Relaxed structures from a DFT study of a regular Si-N bond near the interface of nitrided SiO2 on Si(001)

They can include metastable forms and reference structures, such as a clean host or a free molecule. Learned potentials proposed many of the starting structures, and made any amorphous part.

A reaction's end (H7N9O80Si169), relaxed in HSE06:
265
Lattice="12.1738 0 0 0 12.1738 0 0.1774 0.0424 29.7856" pbc="T T T"
O 0.734 5.755 0.162
O 4.874 9.834 0.191
O 7.214 2.593 0.339
Si 10.699 11.732 0.348
Si 1.611 0.298 0.382
Si 8.761 3.048 0.581
Si 4.02 5.377 0.579
Si 10.764 7.881 0.618
Si 6.366 10.362 0.631
Si 5.78 1.915 0.685
O 1.283 3.402 0.67
Si 3.424 9.276 0.734
Si 8.492 6.994 0.756
Si 0.068 6.338 1.581
Si 9.791 1.26 1.754
Si 1.408 2.204 1.775
Si 10.942 9.881 1.82
Si 4.853 3.663 1.923
Si 8.61 4.962 1.908
Si 3.752 7.289 1.893
Si 7.349 8.642 1.924
Si 6.102 0.036 2.017
Si 2.42 10.935 1.97
Si 11.64 1.84 3.121
Si 10.559 5.439 3.106
Si 1.836 6.756 3.139
Si 8.026 0.613 3.23
Si 6.736 4.321 3.213
Si 3.079 2.967 3.268
Si 5.555 7.915 3.255
Si 9.169 9.286 3.256
Si 0.597 10.302 3.253
Si 4.237 11.641 3.309
Si 0.036 0.023 4.539
Si 7.379 2.472 4.543
Si 11.056 3.649 4.536
Si 2.429 4.883 4.495
Si 9.858 7.327 4.452
Si 6.147 6.103 4.611
Si 1.251 8.508 4.595
Si 4.897 9.759 4.575
Si 3.701 1.243 4.7
Si 8.58 11.026 4.67
Si 9.207 3.078 5.897
Si 0.664 4.277 5.921
Si 4.269 5.486 5.887
Si 8.028 6.72 5.872
Si 11.602 7.916 5.925
Si 3.088 9.133 5.932
Si 6.723 10.375 5.942
Si 1.836 0.619 5.96
Si 5.576 1.857 5.955
Si 10.431 11.61 5.967
Si 6.144 0.019 7.307
Si 9.807 1.266 7.288
Si 1.264 2.468 7.296
Si 4.917 3.688 7.278
Si 8.601 4.907 7.265
Si 0.048 6.1 7.281
Si 3.691 7.299 7.277
Si 7.374 8.529 7.253
Si 11.022 9.75 7.288
Si 2.474 10.956 7.287
Si 7.986 0.625 8.634
Si 3.097 3.068 8.646
Si 6.752 4.311 8.62
Si 10.409 5.512 8.647
Si 1.873 6.704 8.649
Si 5.538 7.91 8.613
Si 9.183 9.144 8.629
Si 4.304 11.577 8.637
Si 11.621 1.868 8.654
Si 0.674 10.334 8.655
Si 3.693 1.23 9.982
Si 7.371 2.465 9.955
Si 11.032 3.702 10.001
Si 2.511 4.899 10.023
Si 6.149 6.12 10.015
Si 9.788 7.332 10.013
Si 1.264 8.511 10.03
Si 4.901 9.73 9.977
Si 8.579 10.962 9.985
Si 0.067 12.185 9.969
Si 1.881 0.599 11.347
Si 5.536 1.855 11.292
Si 9.194 3.09 11.313
Si 6.731 10.34 11.312
Si 10.426 11.561 11.311
Si 0.685 4.283 11.372
Si 4.329 5.541 11.402
Si 7.97 6.719 11.385
Si 11.603 7.929 11.392
Si 3.091 9.118 11.385
Si 9.846 1.248 12.594
Si 6.088 12.176 12.614
Si 1.319 2.434 12.692
Si 4.999 3.679 12.675
Si 8.596 4.876 12.727
Si 12.216 6.091 12.738
Si 7.336 8.553 12.725
Si 10.999 9.777 12.739
Si 2.427 10.935 12.731
Si 3.713 7.355 12.829
Si 7.968 0.652 13.826
Si 11.656 1.798 14.005
Si 3.193 3.051 13.996
Si 4.277 11.548 14.015
Si 6.786 4.265 14.106
Si 10.421 5.418 14.106
Si 1.821 6.729 14.138
Si 9.159 9.178 14.065
Si 5.575 7.98 14.193
Si 0.617 10.344 14.172
Si 3.76 1.217 15.347
Si 7.408 2.349 15.325
Si 8.525 11.117 15.274
Si 2.54 4.839 15.351
Si 9.781 7.308 15.359
Si 12.193 0.04 15.497
Si 11.042 3.543 15.456
Si 6.192 6.063 15.506
Si 4.961 9.885 15.542
Si 1.176 8.523 15.589
Si 5.755 1.28 16.586
Si 9.371 2.324 16.615
Si 1.878 0.893 16.707
Si 0.905 3.821 16.665
Si 4.183 5.832 16.706
Si 7.946 7.027 16.748
Si 6.624 11.233 16.668
Si 10.117 12.137 16.66
Si 3.183 8.896 16.797
Si 11.345 8.141 16.862
H 10.811 9.53 16.886
O 3.708 7.364 17.007
O 7.227 8.524 17.027
O 10.287 5.226 17.171
O 1.423 2.379 17.26
H 11.167 5.227 17.572
H 9.778 4.579 17.688
H 5.584 1.848 17.949
O 0.687 4.832 17.954
O 2.344 12.136 17.977
O 9.036 3.142 18.08
O 4.229 5.178 18.205
N 9.96 11.361 18.236
N 7.179 10.842 18.341
N 2.993 9.484 18.443
O 0.412 10.495 18.387
Si 7.019 9.146 18.523
Si 1.955 10.803 18.812
O 5.549 8.777 19.035
Si 8.398 6.763 19.058
Si 8.473 11.684 19.09
Si 11.17 7.519 19.237
Si 11.196 10.61 19.208
O 8.189 1.106 19.321
O 8.102 8.347 19.444
Si 8.384 2.703 19.512
Si 0.831 5.242 19.523
O 7.145 5.887 19.568
O 0.42 6.812 19.644
Si 4.055 8.751 19.611
Si 3.81 5.602 19.715
O 6.918 3.327 19.849
N 9.925 6.288 19.756
O 3.716 7.2 19.938
O 2.332 5 20.049
N 10.967 9.057 20.059
O 11.855 4.406 20.297
O 1.976 11.061 20.406
O 11.338 11.739 20.382
Si 6.545 4.755 20.538
O 8.769 11.162 20.601
O 4.943 4.929 20.66
Si 10.345 4.859 20.743
N 9.385 3.341 20.797
O 4.019 9.619 20.983
Si 10.086 11.703 21.41
Si 2.904 10.593 21.642
Si 10.725 9.053 21.793
O 7.32 4.991 21.943
O 9.818 0.931 22.062
Si 9.299 2.424 22.307
O 10.481 5.357 22.292
O 9.416 8.234 22.255
O 3.474 11.947 22.308
O 10.485 10.536 22.424
O 12.023 8.499 22.589
O 2.137 9.737 22.763
O 7.84 2.244 23.03
O 5.836 0.522 23.083
O 10.371 3.016 23.343
Si 7.042 5.653 23.39
O 5.446 5.545 23.477
O 7.438 7.215 23.536
Si 4.303 0.321 23.567
O 0.415 4.441 23.64
Si 10.982 4.487 23.568
Si 0.926 9.132 23.62
Si 8.731 8.183 23.729
Si 6.978 1.238 23.985
O 2.893 5.255 24.011
O 3.841 1.767 24.168
O 8.366 9.657 24.322
O 7.789 4.786 24.537
O 7.907 0.083 24.575
Si 4.369 5.44 24.643
O 1.396 7.933 24.593
O 0.351 10.294 24.569
Si 1.575 4.657 24.732
H 9.656 7.548 24.66
O 4.167 11.398 24.748
O 10.361 5.021 24.953
O 10.268 11.445 25.099
O 6.174 1.967 25.228
Si 8.712 11.003 25.169
Si 4.619 2.465 25.439
O 4.656 4.085 25.481
O 4.521 6.792 25.512
O 1.887 3.317 25.566
Si 8.952 4.636 25.661
Si 11.64 10.918 25.752
O 1.111 5.678 25.87
O 5.348 9.395 25.914
Si 0.881 7.246 25.964
O 11.484 7.429 26.242
Si 4.353 10.663 26.158
O 9.026 3.144 26.279
Si 5.248 7.868 26.481
O 0.323 12.05 26.51
O 2.974 10.02 26.728
O 8.347 10.782 26.725
O 6.718 7.369 26.841
N 3.774 2.062 26.909
O 8.673 5.648 26.864
O 11.243 9.866 26.903
Si 2.287 2.941 27.09
O 1.669 7.819 27.235
O 9.2 8.186 27.257
Si 10.796 8.394 27.333
O 4.838 11.763 27.26
O 10.793 1.513 27.494
Si 8.13 7.008 27.51
Si 9.384 2.275 27.608
O 1.151 2.017 27.724
Si 2.852 8.756 27.742
Si 12.231 0.853 27.775
H 7.264 1.352 27.818
O 4.266 7.954 27.767
N 8.228 1.056 27.88
Si 4.205 0.863 28.061
O 2.327 4.238 28.081
Si 8.441 11.557 28.144
O 11.316 8.09 28.816
O 9.527 3.317 28.857
O 9.865 11.344 28.909
O 2.945 0.442 28.989
O 5.342 1.491 29.025
O 7.944 6.793 29.084
O 7.308 10.855 29.057
H 5.097 5.622 29.2
O 2.564 9.197 29.253
N 0.208 0.124 29.359
Si 2.079 4.691 29.635

A reaction's end (H7N9O80Si169), relaxed in HSE06:
265
Lattice="12.1738 0 0 0 12.1738 0 0.1774 0.0424 29.7856" pbc="T T T"
O 0.728 5.754 0.152
O 4.851 9.821 0.198
O 7.206 2.579 0.32
Si 10.689 11.697 0.342
Si 1.587 0.283 0.37
Si 8.759 3.016 0.56
Si 4.005 5.366 0.569
Si 10.746 7.868 0.595
Si 6.353 10.326 0.627
Si 5.774 1.902 0.672
O 1.251 3.402 0.682
Si 8.476 6.986 0.743
Si 3.401 9.264 0.741
Si 0.059 6.34 1.567
Si 9.787 1.239 1.745
Si 1.393 2.192 1.77
Si 10.943 9.861 1.815
Si 4.851 3.655 1.91
Si 8.611 4.947 1.879
Si 3.744 7.278 1.892
Si 7.343 8.628 1.932
Si 6.105 0.022 1.998
Si 2.409 10.936 1.971
Si 11.631 1.835 3.116
Si 10.552 5.442 3.09
Si 1.826 6.76 3.135
Si 8.021 0.612 3.222
Si 6.737 4.324 3.195
Si 3.074 2.967 3.256
Si 5.546 7.916 3.257
Si 9.166 9.286 3.253
Si 0.591 10.303 3.255
Si 4.237 11.646 3.298
Si 9.862 7.333 4.446
Si 0.034 0.028 4.54
Si 7.383 2.482 4.53
Si 11.058 3.657 4.523
Si 2.431 4.889 4.487
Si 6.157 6.109 4.602
Si 1.257 8.516 4.597
Si 4.9 9.772 4.572
Si 3.707 1.252 4.692
Si 8.585 11.034 4.665
Si 5.58 1.881 5.947
Si 9.211 3.096 5.886
Si 0.664 4.294 5.912
Si 4.276 5.508 5.875
Si 8.034 6.738 5.867
Si 11.604 7.934 5.923
Si 3.092 9.154 5.933
Si 6.728 10.399 5.94
Si 1.839 0.637 5.954
Si 10.43 11.628 5.969
Si 7.39 8.556 7.248
Si 6.157 0.052 7.305
Si 9.812 1.294 7.286
Si 1.27 2.492 7.29
Si 4.934 3.722 7.265
Si 8.619 4.929 7.257
Si 0.059 6.122 7.278
Si 3.709 7.325 7.274
Si 11.03 9.772 7.29
Si 2.483 10.983 7.287
Si 7.994 0.669 8.643
Si 3.109 3.12 8.625
Si 6.773 4.341 8.611
Si 10.42 5.546 8.647
Si 1.885 6.74 8.642
Si 5.559 7.944 8.609
Si 9.192 9.18 8.635
Si 4.314 11.618 8.63
Si 11.624 1.904 8.653
Si 0.68 10.371 8.656
Si 0.078 0.054 9.971
Si 3.72 1.297 9.956
Si 7.392 2.517 9.974
Si 11.044 3.741 10.005
Si 2.526 4.943 10.018
Si 6.188 6.154 10.003
Si 9.805 7.37 10.018
Si 1.282 8.551 10.026
Si 4.929 9.775 9.966
Si 8.594 11.007 9.991
Si 1.907 0.695 11.309
Si 5.547 1.906 11.297
Si 9.214 3.157 11.342
Si 6.747 10.394 11.322
Si 10.436 11.618 11.326
Si 0.695 4.34 11.372
Si 4.368 5.577 11.374
Si 7.994 6.759 11.4
Si 11.619 7.982 11.394
Si 3.119 9.171 11.362
Si 6.114 0.065 12.628
Si 9.861 1.31 12.618
Si 1.338 2.505 12.698
Si 5.013 3.731 12.682
Si 12.226 6.148 12.746
Si 7.355 8.601 12.728
Si 11.023 9.832 12.747
Si 2.496 11.044 12.652
Si 8.619 4.94 12.784
Si 3.771 7.394 12.78
Si 7.983 0.73 13.857
Si 11.675 1.883 14.024
Si 3.206 3.119 14.015
Si 4.306 11.605 14.021
Si 6.79 4.302 14.131
Si 1.891 6.763 14.061
Si 9.166 9.233 14.078
Si 0.7 10.507 14.061
Si 10.443 5.531 14.181
Si 5.597 8.013 14.194
Si 1.397 8.683 15.344
Si 8.555 11.185 15.28
Si 3.801 1.282 15.353
Si 7.439 2.415 15.386
Si 2.522 4.903 15.372
Si 12.238 0.126 15.503
Si 11.05 3.616 15.486
Si 6.187 6.098 15.519
Si 9.835 7.434 15.453
Si 5.018 9.932 15.542
H 11.1 9.977 16.404
Si 11.603 8.582 16.535
Si 10.14 0.065 16.647
Si 5.788 1.303 16.616
Si 1.927 0.978 16.72
Si 9.401 2.432 16.705
Si 0.879 3.9 16.719
Si 4.162 5.862 16.744
Si 6.668 11.245 16.69
Si 7.943 6.987 16.812
Si 3.25 8.954 16.781
O 3.706 7.405 17.022
O 7.25 8.499 17.061
O 1.438 2.455 17.276
H 11.275 5.987 17.743
O 2.446 0.038 17.971
H 5.584 1.856 17.98
O 0.587 4.871 18.008
O 9.131 3.108 18.207
O 4.091 5.166 18.222
O 10.721 6.64 18.2
N 9.967 11.436 18.211
O 0.439 10.715 18.343
N 2.951 9.5 18.428
N 7.202 10.8 18.354
Si 6.993 9.109 18.554
Si 11.677 7.906 18.775
Si 1.997 10.886 18.793
O 5.481 8.802 18.98
Si 8.476 11.67 19.093
H 9.972 5.867 19.223
Si 8.038 6.6 19.171
Si 11.225 10.75 19.172
O 8.102 1.061 19.346
O 7.98 8.228 19.514
Si 8.386 2.646 19.582
Si 0.726 5.349 19.566
O 6.596 5.996 19.595
O 0.618 6.99 19.553
Si 4.008 8.718 19.599
O 6.939 3.367 19.809
Si 3.699 5.549 19.757
N 9.242 5.678 19.933
N 11.082 9.108 19.892
O 3.696 7.164 19.959
O 2.203 5.001 20.108
O 11.674 4.643 20.351
O 1.981 11.091 20.393
O 11.315 11.827 20.396
Si 6.357 4.701 20.532
O 8.808 11.093 20.579
O 4.741 4.719 20.699
Si 10.12 4.636 20.924
N 9.382 3.042 20.959
O 3.988 9.597 20.966
Si 10.098 11.605 21.445
Si 10.83 8.938 21.637
Si 2.895 10.59 21.631
O 7.208 4.907 21.901
O 9.507 8.137 22.103
O 9.749 0.678 22.324
O 10.597 10.387 22.335
O 3.466 11.94 22.299
Si 9.309 2.207 22.476
O 10.293 5.165 22.456
O 12.119 8.384 22.453
O 2.13 9.743 22.756
O 5.811 0.481 23.113
O 7.85 2.144 23.2
Si 7.044 5.605 23.351
O 7.54 7.14 23.437
O 10.426 2.821 23.465
O 5.448 5.601 23.502
Si 4.272 0.302 23.575
Si 8.847 8.091 23.601
Si 0.922 9.066 23.562
Si 10.937 4.334 23.688
O 0.371 4.412 23.679
O 2.892 5.193 23.983
Si 6.939 1.13 24.079
O 3.818 1.752 24.168
O 8.464 9.543 24.256
O 7.777 4.727 24.502
H 9.8 7.454 24.503
O 0.286 10.197 24.514
Si 4.355 5.415 24.641
O 1.399 7.886 24.557
O 7.799 12.088 24.647
Si 1.574 4.622 24.726
O 4.109 11.38 24.755
O 10.335 4.86 25.084
O 10.243 11.404 25.068
Si 8.713 10.878 25.16
O 6.126 1.867 25.307
Si 4.59 2.431 25.453
O 4.671 4.051 25.459
O 4.448 6.754 25.544
O 1.874 3.279 25.56
Si 8.866 4.532 25.691
Si 11.612 10.848 25.71
O 1.172 5.654 25.877
Si 0.896 7.215 25.942
O 5.299 9.366 25.901
O 11.494 7.356 26.211
Si 4.32 10.645 26.16
O 8.893 3.03 26.288
Si 5.199 7.842 26.482
O 0.304 11.969 26.483
O 2.942 10.021 26.749
O 8.384 10.641 26.726
O 6.673 7.341 26.826
N 3.741 2.038 26.916
O 8.539 5.533 26.892
O 11.199 9.794 26.853
Si 2.249 2.901 27.089
O 1.645 7.823 27.221
O 9.19 8.06 27.169
Si 10.775 8.315 27.286
O 4.823 11.741 27.26
O 10.754 1.425 27.445
Si 8.077 6.945 27.491
Si 9.338 2.173 27.597
Si 12.201 0.786 27.739
O 1.104 1.967 27.691
H 7.234 1.221 27.786
O 4.237 7.951 27.781
Si 2.822 8.751 27.753
N 8.2 0.941 27.881
Si 4.187 0.841 28.06
O 2.287 4.193 28.086
Si 8.44 11.447 28.131
O 9.525 3.228 28.831
O 11.274 8.051 28.785
O 9.858 11.269 28.917
O 2.924 0.422 28.984
O 5.324 1.471 29.021
O 7.298 10.75 29.036
O 7.913 6.806 29.076
H 5.076 5.617 29.187
N 0.19 0.088 29.34
O 2.531 9.18 29.268
Si 2.059 4.675 29.632
